Relaxed structures: Im-3m Ta(110) on R-3m NaScO2(10-14)

8 cells of Ta(110) on 3 of NaScO2(10-14), with [001] along [20-2-1]; the film is strained by +1.6% and −1.7% in the plane and +0.4% along its normal. The learned potential PET-MAD placed the film on the substrate, for up to three pairs of terminations. DFT then relaxed up to 6 Å on each side of the interface, with the rest of the substrate held and the rest of the film rigid, and the same atoms of each slab alone.

The interface (Na24O48Sc24Ta40), relaxed in r2SCAN+rVV10:
136
Lattice="0 6.4756 0 -9.465 0 0 0 0 40.96" pbc="T T F"
Na -7.887 2.211 6.551
Na -4.732 2.211 6.551
Na -1.577 2.211 6.551
O -6.312 4.053 6.587
O -3.157 4.053 6.587
O -0.002 4.053 6.587
O -9.464 0.351 6.809
O -6.309 0.351 6.809
O -3.154 0.351 6.809
Sc -7.889 5.35 6.781
Sc -4.734 5.35 6.781
Sc -1.579 5.35 6.781
O -7.888 5.541 8.806
O -4.733 5.541 8.806
O -1.578 5.541 8.806
Sc -6.311 0.523 8.9
Sc -3.156 0.523 8.9
Sc -0.001 0.523 8.9
Na -6.311 3.714 8.937
Na -3.156 3.714 8.937
Na -0.001 3.714 8.937
O -7.887 1.916 9.058
O -4.732 1.916 9.058
O -1.577 1.916 9.058
O -6.31 0.598 11.042
O -3.155 0.598 11.042
O 0 0.598 11.042
Sc -7.887 2.028 11.171
Sc -4.732 2.028 11.171
Sc -1.577 2.028 11.171
Na -7.887 5.265 11.171
Na -4.732 5.265 11.171
Na -1.577 5.265 11.171
O -6.31 3.458 11.3
O -3.155 3.458 11.3
O 0 3.458 11.3
O -7.887 2.135 13.301
O -4.732 2.135 13.301
O -1.577 2.135 13.301
Na -6.31 0.327 13.43
Na -3.155 0.327 13.43
Na 0 0.327 13.43
Sc -6.31 3.565 13.43
Sc -3.155 3.565 13.43
Sc 0 3.565 13.43
O -7.887 4.995 13.558
O -4.732 4.995 13.558
O -1.577 4.995 13.558
O -6.31 3.672 15.56
O -3.155 3.672 15.56
O 0 3.672 15.56
Na -7.887 1.864 15.689
Na -4.732 1.864 15.689
Na -1.577 1.864 15.689
Sc -7.887 5.102 15.689
Sc -4.732 5.102 15.689
Sc -1.577 5.102 15.689
O -6.31 0.056 15.817
O -3.155 0.056 15.817
O 0 0.056 15.817
O -7.887 5.209 17.819
O -4.732 5.209 17.819
O -1.577 5.209 17.819
Sc -6.32 0.159 17.947
Sc -3.146 0.158 17.947
Na -6.322 3.395 17.943
Na -3.144 3.396 17.943
Sc 0 0.156 17.956
O -4.733 1.58 18.048
Na 0 3.405 17.958
O -7.896 1.587 18.084
O -1.571 1.587 18.086
O -6.321 0.249 20.059
O -3.144 0.249 20.06
O 0 0.261 20.088
Na -4.732 4.907 20.138
Sc -7.913 1.711 20.222
Sc -4.732 1.68 20.165
Sc -1.554 1.712 20.222
Na -7.891 4.913 20.265
Na -1.575 4.914 20.266
O -6.307 3.137 20.402
O -3.16 3.136 20.399
O 0 3.142 20.433
O -4.732 1.646 22.16
O -7.906 1.736 22.289
O -1.557 1.74 22.285
Sc -6.296 2.991 22.543
Sc -3.164 2.998 22.544
Na -6.317 6.441 22.487
Na -3.137 6.447 22.489
Na -9.459 6.414 22.567
Sc 0.001 3.066 22.747
O -7.714 4.57 22.93
O -1.764 4.572 22.935
O -4.735 4.156 23.334
Ta -7.332 4.797 24.966
Ta -2.162 4.801 24.98
Ta -4.743 3.204 25.266
Ta -7.153 1.611 25.413
Ta -2.345 1.602 25.416
Ta -4.755 0.107 25.468
Ta -0.016 6.465 25.597
Ta -0.015 3.203 25.691
Ta -7.094 3.238 27.649
Ta -2.409 3.239 27.648
Ta -4.754 4.845 27.602
Ta -7.079 6.457 27.637
Ta -2.422 6.454 27.642
Ta -4.752 1.63 27.683
Ta -0.019 1.583 27.797
Ta -0.023 4.86 27.777
Ta -7.12 1.613 29.996
Ta -2.388 1.613 29.996
Ta -4.754 3.231 29.996
Ta -0.021 3.231 29.996
Ta -7.12 4.85 29.996
Ta -2.388 4.85 29.996
Ta -4.754 6.469 29.996
Ta -0.021 6.469 29.996
Ta -4.753 1.611 32.364
Ta -0.02 1.611 32.364
Ta -7.119 3.23 32.364
Ta -2.386 3.23 32.364
Ta -4.753 4.849 32.364
Ta -0.02 4.849 32.364
Ta -7.119 6.468 32.364
Ta -2.386 6.468 32.364
Ta -7.114 1.609 34.582
Ta -2.381 1.609 34.582
Ta -4.747 3.228 34.582
Ta -0.015 3.228 34.582
Ta -7.114 4.847 34.582
Ta -2.381 4.847 34.582
Ta -4.747 6.466 34.582
Ta -0.015 6.466 34.582

The strained slab of Im-3m Ta(110) alone (Ta40), relaxed in r2SCAN+rVV10:
40
Lattice="0 6.4756 0 -9.465 0 0 0 0 22.4" pbc="T T F"
Ta -4.866 0.088 6.632
Ta -0.133 0.088 6.632
Ta -7.232 1.707 6.632
Ta -2.499 1.707 6.632
Ta -4.866 3.326 6.632
Ta -0.133 3.326 6.632
Ta -7.232 4.944 6.632
Ta -2.499 4.945 6.632
Ta -7.232 0.088 8.875
Ta -2.5 0.088 8.875
Ta -4.866 1.707 8.875
Ta -0.134 1.707 8.875
Ta -7.232 3.326 8.875
Ta -2.5 3.326 8.875
Ta -4.866 4.944 8.875
Ta -0.134 4.944 8.875
Ta -4.866 0.088 11.201
Ta -0.133 0.088 11.201
Ta -7.232 1.707 11.201
Ta -2.499 1.707 11.201
Ta -4.866 3.325 11.201
Ta -0.133 3.325 11.201
Ta -7.232 4.944 11.201
Ta -2.499 4.944 11.201
Ta -7.231 0.087 13.569
Ta -2.498 0.087 13.569
Ta -4.864 1.705 13.569
Ta -0.132 1.705 13.569
Ta -7.231 3.324 13.569
Ta -2.498 3.324 13.569
Ta -4.864 4.943 13.569
Ta -0.132 4.943 13.569
Ta -4.859 0.085 15.787
Ta -0.127 0.085 15.787
Ta -7.225 1.703 15.787
Ta -2.493 1.703 15.787
Ta -4.859 3.322 15.787
Ta -0.127 3.322 15.787
Ta -7.225 4.941 15.787
Ta -2.493 4.941 15.787
